Relaxed structures: Pbcn CaNb2O6(010) on P42/nmc ZrO2(100)

1 cell of CaNb2O6(010) on 4 of ZrO2(100), with [001] along [001]; the film is strained by −0.1% and −4.0% in the plane and +2.4% along its normal. The learned potential PET-MAD placed the film on the substrate, for up to three pairs of terminations. DFT then relaxed up to 6 Å on each side of the interface, with the rest of the substrate held and the rest of the film rigid, and the same atoms of each slab alone.

The interface (14 Ca, 28 Nb, 172 O and 44 Zr atoms), relaxed in r2SCAN+rVV10:
258
Lattice="0 5.2012 0 -14.3834 0 0 0 0 53.76" pbc="T T F"
O -12.586 0.977 7.021
O -8.991 0.977 7.021
O -5.395 0.977 7.021
O -1.799 0.977 7.021
O -12.586 3.428 7.076
O -8.99 3.428 7.076
O -5.395 3.428 7.076
O -1.799 3.428 7.076
Zr -10.788 2.107 7.36
Zr -7.192 2.107 7.36
Zr -3.596 2.107 7.36
Zr 0 2.107 7.36
Zr -12.585 4.759 8.626
Zr -8.989 4.759 8.626
Zr -5.393 4.759 8.626
Zr -1.797 4.759 8.626
O -14.382 0.749 8.879
O -10.786 0.749 8.879
O -7.19 0.749 8.879
O -3.594 0.749 8.879
O -10.789 3.389 8.913
O -7.193 3.389 8.913
O -3.597 3.389 8.913
O -0.001 3.389 8.913
O -12.588 4.185 10.689
O -8.992 4.185 10.689
O -5.396 4.185 10.689
O -1.8 4.185 10.689
O -12.585 1.598 10.844
O -8.989 1.598 10.844
O -5.393 1.598 10.844
O -1.797 1.598 10.844
Zr -14.381 2.546 10.847
Zr -10.785 2.546 10.847
Zr -7.189 2.546 10.847
Zr -3.593 2.546 10.847
Zr -12.585 0 12.531
Zr -8.99 0 12.531
Zr -5.394 0 12.531
Zr -1.798 0 12.531
O -10.787 1.041 12.531
O -7.192 1.041 12.531
O -3.596 1.041 12.531
O 0 1.041 12.531
O -10.787 3.642 12.531
O -7.192 3.642 12.531
O -3.596 3.642 12.531
O 0 3.642 12.531
O -12.585 1.559 14.329
O -8.99 1.559 14.329
O -5.394 1.559 14.329
O -1.798 1.559 14.329
Zr -10.787 2.601 14.329
Zr -7.192 2.601 14.329
Zr -3.596 2.601 14.329
Zr 0 2.601 14.329
O -12.585 4.16 14.329
O -8.99 4.16 14.329
O -5.394 4.16 14.329
O -1.798 4.16 14.329
Zr -12.585 0 16.127
Zr -8.99 0 16.127
Zr -5.394 0 16.127
Zr -1.798 0 16.127
O -10.787 1.041 16.127
O -7.192 1.041 16.127
O -3.596 1.041 16.127
O 0 1.041 16.127
O -10.787 3.642 16.127
O -7.192 3.642 16.127
O -3.596 3.642 16.127
O 0 3.642 16.127
O -12.585 1.559 17.925
O -8.99 1.559 17.925
O -5.394 1.559 17.925
O -1.798 1.559 17.925
Zr -10.787 2.601 17.925
Zr -7.192 2.601 17.925
Zr -3.596 2.601 17.925
Zr 0 2.601 17.925
O -12.585 4.16 17.925
O -8.99 4.16 17.925
O -5.394 4.16 17.925
O -1.798 4.16 17.925
Zr -12.585 0 19.723
Zr -8.99 0 19.723
Zr -5.394 0 19.723
Zr -1.798 0 19.723
O -10.787 1.041 19.723
O -7.192 1.041 19.723
O -3.596 1.041 19.723
O 0 1.041 19.723
O -10.787 3.642 19.723
O -7.192 3.642 19.723
O -3.596 3.642 19.723
O 0 3.642 19.723
O -8.977 1.665 21.328
O -1.827 1.655 21.28
O -5.407 4.109 21.446
Zr -7.163 2.545 21.463
Zr -3.585 2.577 21.464
Zr -0.022 2.604 21.531
O -12.622 4.148 21.467
O -12.566 1.536 21.609
Zr -10.737 2.645 21.552
O -9.073 4.199 21.579
O -5.327 1.472 21.675
O -1.728 4.167 21.652
O -0.182 1.063 23.144
Zr -12.55 0.101 23.197
O -7.099 3.566 23.246
O -7.313 0.95 23.283
O -10.634 1.071 23.272
O -3.793 3.66 23.297
O -11.017 3.699 23.429
Zr -5.485 4.991 23.379
O -14.125 3.679 23.497
Zr -9.042 4.91 23.542
O -3.266 1.015 23.642
Zr -1.744 4.872 23.597
O -12.596 1.46 24.864
O -1.939 3.252 24.948
O -8.913 3.459 24.917
O -5.392 1.143 25.009
Zr -7.256 2.215 24.964
Zr -0.067 2.284 25.011
Zr -3.912 2.555 25.014
Zr -10.632 2.255 25.171
O -5.619 3.773 25.188
O -8.952 0.947 25.297
O -0.857 0.413 25.495
O -11.347 3.879 26.236
O -14.161 3.364 26.738
O -11.012 1.331 27.017
O -6.853 1.731 27.034
O -3.983 3.139 27.044
Ca -5.574 4.915 27.397
Nb -0.653 4.964 27.381
O -1.793 1.476 27.514
O -9.043 3.347 27.522
Nb -10.4 4.846 27.58
Ca -12.567 2.502 28.197
O -13.741 0.492 28.35
Nb -7.92 2.234 28.478
Nb -3.002 2.459 28.473
O -1.868 4.16 28.616
O -8.931 0.576 28.693
O -4.081 0.91 28.918
O -11.376 4.296 28.97
O -6.779 3.767 29.05
O -6.831 1.173 29.909
O -3.98 3.548 29.926
O -13.932 3.189 30.035
O -11.433 1.647 30.078
O -1.982 1.666 30.284
O -8.919 3.083 30.304
Nb -7.771 4.831 30.496
Nb -3.164 5.163 30.502
Ca -12.644 5.009 30.742
Ca -5.508 2.444 31.175
Nb -10.276 2.162 31.331
Nb -0.655 2.654 31.326
O -9.167 0.474 31.575
O -1.786 4.324 31.581
O -4.249 0.569 31.763
O -6.73 4.258 31.831
O -14.065 1.141 31.986
O -11.279 3.663 32.019
O -11.273 1.057 32.796
O -14.056 3.756 32.795
O -6.73 1.604 32.967
O -4.219 3.206 32.968
O -1.777 1.763 33.221
O -9.17 3.048 33.225
Nb -0.642 0.058 33.477
Nb -10.306 4.753 33.477
Ca -5.472 5.008 33.698
Ca -12.665 2.408 34.05
Nb -7.823 2.136 34.262
Nb -3.122 2.672 34.261
O -8.948 0.434 34.518
O -1.996 4.37 34.518
O -13.923 0.595 34.765
O -11.412 4.218 34.764
O -4.1 1.175 34.953
O -6.847 3.637 34.951
O -6.85 1.038 35.728
O -4.098 3.775 35.726
O -11.408 1.616 35.916
O -13.922 3.196 35.914
O -1.996 1.771 36.159
O -8.948 3.037 36.159
Nb -3.121 0.072 36.417
Nb -7.825 4.737 36.416
Ca -12.666 5.009 36.63
Ca -5.472 2.407 36.979
Nb -10.303 2.152 37.203
Nb -0.642 2.658 37.202
O -9.171 0.448 37.455
O -1.777 4.362 37.456
O -4.216 0.605 37.711
O -6.732 4.204 37.711
O -14.055 1.157 37.885
O -11.272 3.657 37.883
O -11.273 1.057 38.672
O -14.056 3.756 38.671
O -6.73 1.604 38.843
O -4.219 3.206 38.844
O -1.777 1.763 39.097
O -9.17 3.048 39.101
Nb -0.642 0.058 39.353
Nb -10.306 4.753 39.354
Ca -5.472 5.008 39.574
Ca -12.665 2.408 39.926
Nb -7.823 2.136 40.139
Nb -3.122 2.672 40.137
O -8.948 0.434 40.394
O -1.996 4.37 40.394
O -13.923 0.595 40.641
O -11.412 4.218 40.64
O -4.1 1.175 40.829
O -6.847 3.637 40.827
O -6.851 1.031 41.596
O -4.093 3.78 41.597
O -11.446 1.636 41.803
O -13.883 3.172 41.807
O -1.952 1.721 41.983
O -8.989 3.088 41.985
Nb -3.103 0.048 42.308
Nb -7.841 4.762 42.309
Ca -12.667 5.007 42.475
Ca -5.47 2.403 42.828
Nb -10.344 2.248 43.056
Nb -0.602 2.563 43.06
O -9.156 0.561 43.332
O -1.787 4.254 43.333
O -4.195 0.62 43.591
O -6.747 4.184 43.588
O -14.038 1.076 43.776
O -11.288 3.739 43.77
O -11.237 1.161 44.616
O -14.092 3.651 44.621
O -6.624 1.516 44.674
O -4.322 3.288 44.677
O -1.846 1.539 44.769
O -9.098 3.279 44.769
Nb -10.224 4.875 45.28
Nb -0.726 5.136 45.281
Ca -5.473 5.004 45.514
Nb -7.842 2.266 45.75
Ca -12.668 2.402 45.777
Nb -3.104 2.541 45.755
O -8.953 0.741 46.309
O -1.997 4.071 46.308
O -14.072 0.69 46.501
O -11.27 4.123 46.494
O -4.022 1.383 46.749
O -6.924 3.424 46.744

The strained slab of Pbcn CaNb2O6(010) alone (14 Ca, 28 Nb and 84 O atoms), relaxed in r2SCAN+rVV10:
126
Lattice="0 5.2012 0 -14.3834 0 0 0 0 33.6" pbc="T T F"
O -11.23 0.824 6.865
O -14.102 3.983 6.864
O -6.888 1.518 7.098
O -4.059 3.291 7.098
O -1.741 1.475 7.305
O -9.207 3.333 7.305
Ca -5.473 5.005 7.801
Nb -10.305 4.872 7.857
Nb -0.642 5.137 7.856
Ca -12.665 2.403 8.101
Nb -7.923 2.279 8.317
Nb -3.025 2.53 8.316
O -9.046 0.681 8.833
O -1.901 4.127 8.833
O -13.822 0.687 8.944
O -11.509 4.12 8.945
O -4.045 1.038 8.97
O -6.903 3.771 8.969
O -6.852 1.149 9.831
O -4.097 3.659 9.831
O -11.378 1.579 10.023
O -13.953 3.226 10.022
O -1.968 1.636 10.269
O -8.979 3.171 10.27
Nb -7.79 4.849 10.537
Nb -3.157 5.158 10.537
Ca -12.665 5.003 10.783
Ca -5.474 2.403 11.135
Nb -10.283 2.167 11.301
Nb -0.664 2.638 11.3
O -9.134 0.506 11.619
O -1.813 4.298 11.618
O -4.253 0.574 11.793
O -6.693 4.232 11.792
O -14.055 1.16 12.005
O -11.276 3.645 12.006
O -11.273 1.054 12.787
O -14.057 3.753 12.786
O -6.731 1.601 12.958
O -4.219 3.203 12.96
O -1.777 1.76 13.213
O -9.171 3.045 13.216
Nb -0.642 0.055 13.468
Nb -10.306 4.75 13.469
Ca -5.472 5.005 13.69
Ca -12.665 2.404 14.042
Nb -7.823 2.133 14.254
Nb -3.123 2.669 14.252
O -8.948 0.431 14.51
O -1.997 4.367 14.51
O -13.923 0.592 14.757
O -11.412 4.215 14.756
O -4.1 1.172 14.945
O -6.847 3.634 14.942
O -6.851 1.035 15.72
O -4.098 3.771 15.718
O -11.409 1.613 15.907
O -13.923 3.193 15.906
O -1.996 1.767 16.15
O -8.948 3.034 16.151
Nb -3.121 0.069 16.409
Nb -7.825 4.734 16.407
Ca -12.666 5.006 16.622
Ca -5.472 2.404 16.97
Nb -10.303 2.149 17.194
Nb -0.642 2.655 17.194
O -9.171 0.445 17.447
O -1.777 4.359 17.448
O -4.216 0.602 17.703
O -6.732 4.201 17.702
O -14.055 1.154 17.877
O -11.272 3.654 17.875
O -11.273 1.054 18.663
O -14.057 3.753 18.662
O -6.731 1.601 18.834
O -4.219 3.203 18.836
O -1.777 1.76 19.089
O -9.171 3.045 19.092
Nb -0.642 0.055 19.344
Nb -10.306 4.75 19.345
Ca -5.472 5.005 19.566
Ca -12.665 2.404 19.918
Nb -7.823 2.133 20.13
Nb -3.123 2.669 20.128
O -8.948 0.431 20.386
O -1.997 4.367 20.386
O -13.923 0.592 20.633
O -11.412 4.215 20.632
O -4.1 1.172 20.821
O -6.847 3.634 20.819
O -6.851 1.028 21.587
O -4.094 3.777 21.588
O -11.446 1.633 21.795
O -13.883 3.169 21.799
O -1.952 1.718 21.975
O -8.989 3.085 21.977
Nb -3.103 0.045 22.3
Nb -7.841 4.759 22.3
Ca -12.667 5.004 22.467
Ca -5.471 2.4 22.82
Nb -10.345 2.245 23.048
Nb -0.602 2.56 23.051
O -9.156 0.558 23.324
O -1.787 4.251 23.325
O -4.195 0.617 23.583
O -6.747 4.181 23.58
O -14.038 1.073 23.768
O -11.289 3.736 23.761
O -11.237 1.158 24.608
O -14.092 3.648 24.613
O -6.624 1.513 24.666
O -4.322 3.285 24.668
O -1.846 1.535 24.761
O -9.098 3.275 24.761
Nb -10.224 4.872 25.271
Nb -0.726 5.133 25.273
Ca -5.473 5.001 25.506
Nb -7.843 2.263 25.741
Nb -3.104 2.538 25.746
Ca -12.668 2.399 25.768
O -8.953 0.738 26.3
O -1.997 4.068 26.3
O -14.073 0.687 26.493
O -11.27 4.12 26.486
O -4.022 1.38 26.741
O -6.924 3.421 26.736
